Relaxed point defects in Cu2AlGaS4 (I-4)

Each is one defect in a periodic cell, named by the atoms that it adds and removes. Nearby atoms may have rearranged, and its site needn't be the most stable one. Unless it was free, the lattice is the bulk crystal's, which may come from another functional.

P in place of one S atom (Al6Cu12Ga6PS23, charge +1), loosely relaxed in r2SCAN:
48
Lattice="2.6538 -7.9615 -5.2453 2.6538 7.9615 -5.2453 7.9615 -2.6538 5.2453" pbc="T T T"
Cu 5.359 -2.62 -7.893
Cu 5.325 2.658 -7.771
S 3.93 -3.938 -6.699
S 6.66 -1.288 -6.58
S 4.001 1.284 -6.523
Al 5.211 -5.429 -5.694
Cu 8.333 -2.344 -5.548
Al 5.344 -0.018 -5.247
Cu 2.664 2.652 -5.249
Al 5.286 5.388 -5.161
Al 10.68 0.028 -5.14
S 4.007 -1.373 -4.014
S 6.66 1.295 -3.965
S 3.989 3.999 -3.955
S 11.918 -3.99 -3.934
S 9.34 -1.292 -3.886
P 4.352 -6.12 -3.7
S 6.071 -4.585 -3.713
Cu 2.643 -0.022 -2.734
Ga 5.349 2.658 -2.715
Ga 5.404 -7.867 -2.579
Cu 7.95 -5.369 -2.604
Ga 5.174 -2.703 -2.578
Ga 10.619 -2.669 -2.591
Cu 7.948 0.006 -2.582
Cu 7.971 5.34 -2.549
S 4.042 1.267 -1.463
S 6.625 -1.413 -1.37
S 9.29 -9.192 -1.289
S 9.245 -3.994 -1.34
S 1.368 -1.284 -1.288
S 9.292 1.349 -1.294
S 6.651 3.925 -1.317
S 6.717 -6.65 -1.157
S 3.907 -3.928 -1.153
Cu 10.368 5.136 -0.224
Cu 5.308 -0.055 -0.057
Cu 5.337 -5.274 0.047
Cu 10.576 -5.333 -0.029
Al 7.937 -2.685 -0.032
Al 7.971 2.643 -0.007
S 9.242 -1.341 1.243
S 6.596 1.342 1.223
S 6.653 -3.935 1.341
S 3.995 -1.298 1.346
S 9.316 -6.61 1.385
Ga 7.912 0.014 2.514
Ga 7.965 -5.274 2.649

P in place of one S atom (Al16Cu32Ga16PS63, charge -1), relaxed in r2SCAN:
128
Lattice="0 -10.6153 -10.4906 -10.6153 0 -10.4906 10.6153 0 -10.4906" pbc="T T T"
Ga -2.625 -10.613 -28.841
S -1.33 -9.304 -27.49
S -4.003 -9.298 -24.925
S 1.306 -9.301 -24.929
S -1.303 -6.619 -24.924
Cu -2.655 -10.613 -23.607
Cu 2.655 -10.613 -23.608
Ga -5.313 -7.972 -23.593
Ga 0.002 -7.967 -23.611
S -6.64 -9.258 -22.286
S -1.34 -9.266 -22.276
S 3.97 -9.265 -22.277
S -3.961 -6.653 -22.283
S 1.339 -6.655 -22.281
S -1.342 -3.96 -22.278
Cu -10.604 -10.608 -20.982
Cu 5.314 -10.61 -20.979
Al -2.658 -7.961 -20.976
Al 2.655 -7.957 -20.981
Cu 0.004 -5.303 -20.982
Al -2.656 -2.655 -20.973
Al -7.997 -7.991 -20.945
P -9.385 -9.265 -19.698
S -3.968 -9.275 -19.68
S 1.352 -9.277 -19.677
S 6.668 -9.279 -19.674
S -6.634 -6.628 -19.7
S -1.35 -6.641 -19.678
S 3.96 -6.642 -19.679
S -3.96 -3.971 -19.675
S 1.347 -3.959 -19.681
S -1.356 -1.351 -19.685
Ga -2.663 -10.614 -18.359
Ga -8.039 -10.533 -18.431
Cu -10.596 -7.976 -18.358
Cu -5.324 -7.96 -18.361
Cu 0.001 -7.958 -18.364
Cu 5.314 -7.961 -18.367
Ga -7.951 -5.344 -18.361
Ga 2.652 -5.292 -18.361
Cu 0.011 -2.632 -18.354
Ga -2.656 -5.305 -18.347
S -6.612 -9.32 -17.028
S -1.314 -9.308 -17.037
S 3.996 -9.306 -17.034
S -9.301 -6.611 -17.014
S -3.996 -6.615 -17.031
S 1.315 -6.607 -17.036
S 6.622 -6.607 -17.038
S -6.624 -4.005 -17.034
S -1.311 -3.996 -17.036
S 3.997 -4 -17.028
S -3.993 -1.305 -17.037
S 1.337 -1.315 -17.017
Al 0.013 -0.017 -15.754
Al -5.316 -10.604 -15.744
Al -0.002 -10.611 -15.729
Cu -7.947 -7.969 -15.743
Cu -2.65 -7.958 -15.738
Cu 2.652 -7.96 -15.739
Cu 7.95 -7.947 -15.728
Al -5.309 -5.306 -15.733
Al -0.004 -5.305 -15.732
Al 5.308 -5.31 -15.735
Cu -2.651 -2.65 -15.737
Cu 2.665 -2.657 -15.73
Al -5.302 -0.001 -15.733
S -4 -9.299 -14.438
S 1.302 -9.296 -14.432
S -6.607 -6.624 -14.427
S -1.301 -6.625 -14.432
S 4.006 -6.624 -14.437
S -9.305 -3.996 -14.44
S -4.002 -3.99 -14.433
S 1.302 -3.99 -14.437
S 6.615 -3.991 -14.436
S -6.612 -1.313 -14.433
S -1.306 -1.313 -14.427
S 4.006 -1.314 -14.429
Cu 2.655 -10.609 -13.111
Ga -5.294 -7.96 -13.111
Ga 0.01 -7.952 -13.083
Cu -7.959 -5.307 -13.118
Cu -2.651 -5.307 -13.117
Cu 2.666 -5.295 -13.134
Cu 7.964 -5.304 -13.12
Ga -10.598 -2.66 -13.107
Ga -5.31 -2.654 -13.106
Ga -0.002 -2.655 -13.113
Ga 5.312 -2.646 -13.113
S -1.363 -9.271 -11.812
S -3.964 -6.65 -11.78
S 1.36 -6.632 -11.81
S -6.656 -3.955 -11.788
S -1.338 -3.961 -11.783
S 3.972 -3.954 -11.795
S -9.282 -1.352 -11.797
S 1.343 -1.35 -11.786
S -3.972 -1.341 -11.788
S 6.649 -1.344 -11.786
Al -2.636 -7.962 -10.485
Cu -5.31 -5.3 -10.496
Cu 0.007 -5.323 -10.497
Cu 5.319 -5.296 -10.504
Al -2.66 -2.652 -10.494
Al 2.652 -2.663 -10.485
Al -7.949 -2.622 -10.475
Cu -5.329 -0.002 -10.489
Cu 0.003 -0.001 -10.493
S -1.347 -6.641 -9.176
S -3.971 -3.956 -9.19
S 1.353 -3.98 -9.182
S -6.65 -1.345 -9.165
S -1.351 -1.339 -9.19
S 3.96 -1.339 -9.19
Ga -2.658 -5.303 -7.888
Cu -5.309 -2.65 -7.864
Cu 0.004 -2.657 -7.876
Cu 5.306 -2.656 -7.869
Ga 2.658 -0.002 -7.862
S -1.319 -4.002 -6.549
S -3.988 -1.307 -6.538
S 1.313 -1.305 -6.54
Al 0.004 -5.304 -5.25
Cu -2.649 -2.655 -5.248
Cu 2.659 -2.653 -5.248
S -1.299 -1.322 -3.942
Cu -2.662 -0.009 -2.642

P in place of one S atom (Al16Cu32Ga16PS63, atomic moments summing to 0.8 μB), relaxed in r2SCAN:
128
Lattice="0 -10.6153 -10.4906 -10.6153 0 -10.4906 10.6153 0 -10.4906" pbc="T T T"
S -1.337 -9.323 -27.496
S -3.994 -9.3 -24.93
S 1.308 -9.301 -24.928
S -1.297 -6.624 -24.923
Ga -5.301 -7.961 -23.604
Ga 0.005 -7.972 -23.6
S -6.629 -9.259 -22.294
S -1.34 -9.27 -22.275
S 3.969 -9.267 -22.279
S -3.957 -6.65 -22.285
S 1.34 -6.655 -22.28
S -1.332 -3.959 -22.276
Cu -5.32 -10.612 -20.98
Cu 5.31 -10.614 -20.986
Cu 10.579 -10.594 -20.965
Al -2.654 -7.96 -20.976
Al 2.657 -7.958 -20.978
Al 7.949 -7.945 -20.972
Cu 0.011 -5.302 -20.98
Al -2.664 -2.668 -20.978
P -9.358 -9.261 -19.695
S -3.964 -9.272 -19.679
S 1.35 -9.274 -19.679
S 6.653 -9.276 -19.678
S -6.631 -6.64 -19.699
S -1.345 -6.64 -19.681
S 3.961 -6.64 -19.679
S -3.965 -3.976 -19.673
S 1.354 -3.96 -19.677
S -1.37 -1.36 -19.658
Ga -8.012 -10.573 -18.409
Ga -2.656 -10.609 -18.361
Ga 2.658 -10.612 -18.359
Cu -5.314 -7.962 -18.356
Cu 0.004 -7.955 -18.365
Cu 5.31 -7.955 -18.365
Cu 10.592 -7.996 -18.374
Ga -7.947 -5.33 -18.383
Ga 2.657 -5.298 -18.354
Ga -2.652 -5.311 -18.35
Cu 0.016 -2.643 -18.346
S -6.617 -9.317 -17.031
S -1.312 -9.303 -17.037
S 3.997 -9.304 -17.036
S -9.303 -6.636 -17.05
S -3.996 -6.616 -17.03
S 1.316 -6.608 -17.034
S 6.625 -6.606 -17.038
S -6.635 -4.012 -17.036
S -1.317 -3.995 -17.035
S 4 -3.999 -17.03
S -4.005 -1.316 -17.029
S 1.339 -1.322 -17.013
Al -5.311 -10.611 -15.743
Al 0.005 -10.605 -15.737
Al 5.305 -10.613 -15.731
Cu -7.95 -7.963 -15.741
Cu -2.65 -7.958 -15.74
Cu 2.658 -7.956 -15.741
Cu 7.957 -7.95 -15.733
Al -5.309 -5.306 -15.734
Al 0 -5.3 -15.737
Al 5.31 -5.305 -15.734
Cu -2.651 -2.652 -15.733
Cu 2.671 -2.663 -15.727
Al 0.018 -0.026 -15.739
S -3.997 -9.296 -14.433
S 1.307 -9.291 -14.433
S -6.616 -6.623 -14.432
S -1.308 -6.616 -14.438
S 4.01 -6.622 -14.439
S -9.306 -3.99 -14.433
S -4.004 -3.989 -14.433
S 1.304 -3.988 -14.438
S 6.622 -3.99 -14.437
S -6.617 -1.315 -14.431
S -1.306 -1.316 -14.425
S 4.006 -1.314 -14.431
Cu -2.649 -10.612 -13.122
Cu 2.661 -10.605 -13.117
Ga -5.307 -7.959 -13.111
Ga 0.02 -7.927 -13.112
Cu -7.959 -5.306 -13.116
Cu -2.652 -5.302 -13.119
Cu 2.674 -5.288 -13.14
Cu 7.972 -5.304 -13.122
Ga 0.001 -2.658 -13.11
Ga -10.607 -2.645 -13.101
Ga -5.306 -2.648 -13.106
Ga 5.314 -2.647 -13.12
Cu -2.654 0.001 -13.115
Cu 2.657 0 -13.119
S -1.358 -9.237 -11.806
S -3.974 -6.644 -11.789
S 1.361 -6.62 -11.819
S -6.656 -3.952 -11.791
S -1.34 -3.962 -11.783
S 3.976 -3.952 -11.796
S -9.271 -1.316 -11.764
S -3.97 -1.339 -11.784
S 1.342 -1.348 -11.79
S 6.655 -1.344 -11.787
Al 2.644 -7.966 -10.498
Cu -5.313 -5.296 -10.495
Cu 0.01 -5.315 -10.502
Cu 5.317 -5.3 -10.506
Al 2.654 -2.656 -10.491
Al -7.938 -2.634 -10.463
Al -2.654 -2.648 -10.492
Cu 0.005 -0.001 -10.493
S -1.363 -6.624 -9.185
S -3.969 -3.954 -9.191
S 1.351 -3.975 -9.189
S -6.64 -1.341 -9.166
S -1.347 -1.336 -9.189
S 3.962 -1.339 -9.191
Ga -2.667 -5.283 -7.872
Cu 0.008 -2.651 -7.878
Cu 5.298 -2.662 -7.871
Cu -5.304 -2.65 -7.861
Ga 7.945 -0.004 -7.855
S -1.308 -3.996 -6.547
S -3.984 -1.304 -6.54
S 1.316 -1.302 -6.543
Al 0.002 -5.31 -5.249
Cu 2.656 -2.652 -5.25
Cu -2.643 -2.65 -5.248
S -1.295 -1.313 -3.94
